Relaxed crystal structures

Li2TeI6 (R-3), relaxed in optB86b-vdW:
{"group": "R-3", "cell": {"a": 7.273, "c": 20.319}, "sites": [["Li", "6c", 0, 0, 0.3325], ["Te", "3a", 0, 0, 0], ["I", "18f", -0.0029, 0.3339, 0.7511]]}

Cs2TeI6 (Fm-3m), relaxed in optB86b-vdW:
{"group": "Fm-3m", "cell": {"a": 11.664}, "sites": [["Cs", "8c", 0.25, 0.25, 0.25], ["Te", "4a", 0, 0, 0], ["I", "24e", 0.2537, 0, 0]]}

TeI (C2/m), relaxed in optB86b-vdW:
{"group": "C2/m", "cell": {"a": 15.338, "b": 4.221, "c": 9.594, "beta": 91.96}, "sites": [["Te", "4i", 0.2923, 0, 0.178], ["Te", "4i", 0.1578, 0.5, 0.1407], ["I", "4i", 0.4402, 0.5, 0.2073], ["I", "4i", 0.1245, 0.5, 0.4299]]}

Li2PtI6 (R-3), relaxed in optB86b-vdW:
{"group": "R-3", "cell": {"a": 7.078, "c": 19.557}, "sites": [["Li", "6c", 0, 0, 0.3298], ["Pt", "3a", 0, 0, 0], ["I", "18f", 0.3044, -0.0109, 0.0812]]}

PtTeI8 (P2), relaxed in optB86b-vdW:
{"group": "P2", "cell": {"a": 6.822, "b": 8.208, "c": 7.024, "beta": 106.99}, "sites": [["Pt", "1a", 0, 0, 0], ["Te", "1b", 0, 0.718, 0.5], ["I", "2e", 0.7565, 0.006, 0.2405], ["I", "2e", 0.248, 0.7617, 0.2153], ["I", "2e", 0.2407, 0.2303, 0.2232], ["I", "2e", 0.2895, 0.4841, 0.7165]]}

PtTeI8 (C2), relaxed in optB86b-vdW:
{"group": "C2", "cell": {"a": 12.651, "b": 8.367, "c": 9.588, "beta": 132.41}, "sites": [["Pt", "2a", 0, 0, 0], ["Te", "2b", 0, 0.8104, 0.5], ["I", "4c", 0.2871, -0.0099, 0.3031], ["I", "4c", 0.0353, 0.7495, 0.8465], ["I", "4c", 0.0438, 0.2259, 0.8478], ["I", "4c", 0.274, 0.5179, 0.3308]]}

LiAuI4 (Pc), relaxed in optB86b-vdW:
{"group": "Pc", "cell": {"a": 7.598, "b": 4.289, "c": 13.143, "beta": 108.28}, "sites": [["Li", "2a", 0, 0.0585, 0], ["Au", "2a", 0.46, 0.2582, 0.971], ["I", "2a", 0.1369, 0.1484, 0.82], ["I", "2a", 0.2774, 0.4681, 0.5932], ["I", "2a", 0.6375, 0.0345, 0.3526], ["I", "2a", 0.7818, 0.347, 0.1255]]}

PdTeI4 (P21/c), relaxed in optB86b-vdW:
{"group": "P2_1/n", "cell": {"a": 8.135, "b": 4.418, "c": 12.576, "beta": 107.97}, "sites": [["Pd", "2a", 0, 0, 0], ["Te", "2b", 0.5, 0, 0], ["I", "4e", 0.281, 0.2711, 0.1267], ["I", "4e", 0.8509, 0.1635, 0.151]]}
